Relaxed point defects in ScPd7Ge2 (I4/mmm)

Each is one defect in a periodic cell, named by the atoms that it adds and removes. Nearby atoms may have rearranged, and its site needn't be the most stable one. Unless it was free, the lattice is the bulk crystal's, which may come from another functional.

One interstitial H atom (Ge8HPd28Sc4), relaxed in r2SCAN with the lattice free:
41
Lattice="-8.0037 0.0009 -0.0045 -8.0028 -8.0028 0 -26.0056 -6.0055 10.067" pbc="T T T"
H -19.991 -8.008 2.039
Pd -18.001 -8.013 1.99
Pd -13.97 -8.014 1.99
Pd -15.986 -6.028 1.984
Pd -11.983 -6.027 1.99
Pd -13.969 -4.011 1.984
Pd -10 -4.012 1.988
Pd -11.984 -1.996 1.99
Pd -7.982 -1.995 1.988
Ge -21.998 -10.025 3.467
Ge -17.975 -10.025 3.471
Ge -17.975 -6.001 3.467
Ge -13.994 -6.003 3.466
Pd -27.99 -10.021 5.013
Pd -23.986 -10.019 5.019
Pd -25.982 -8.012 5.013
Pd -21.99 -8.014 5.013
Pd -23.985 -6.012 5.014
Pd -19.986 -6.01 5.013
Pd -21.987 -4.014 5.014
Pd -17.981 -4.013 5.019
Ge -27.983 -8.019 6.547
Ge -23.988 -8.021 6.564
Ge -23.988 -4.012 6.564
Ge -19.979 -4.012 6.564
Pd -33.987 -12.017 8.028
Pd -29.984 -12.012 8.018
Pd -31.988 -10.018 8.028
Pd -27.979 -10.016 8.029
Pd -29.983 -8.028 8.015
Pd -25.986 -8.023 8.029
Pd -27.974 -6.02 8.015
Pd -23.991 -6.019 8.018
Sc -29.985 -6.018 9.949
Pd -35.982 -12.013 10.035
Pd -31.991 -12.014 10.036
Sc -33.987 -10.018 10.046
Sc -29.985 -10.019 10.029
Pd -31.992 -8.023 10.035
Pd -27.979 -8.023 10.039
Sc -25.984 -6.018 10.029
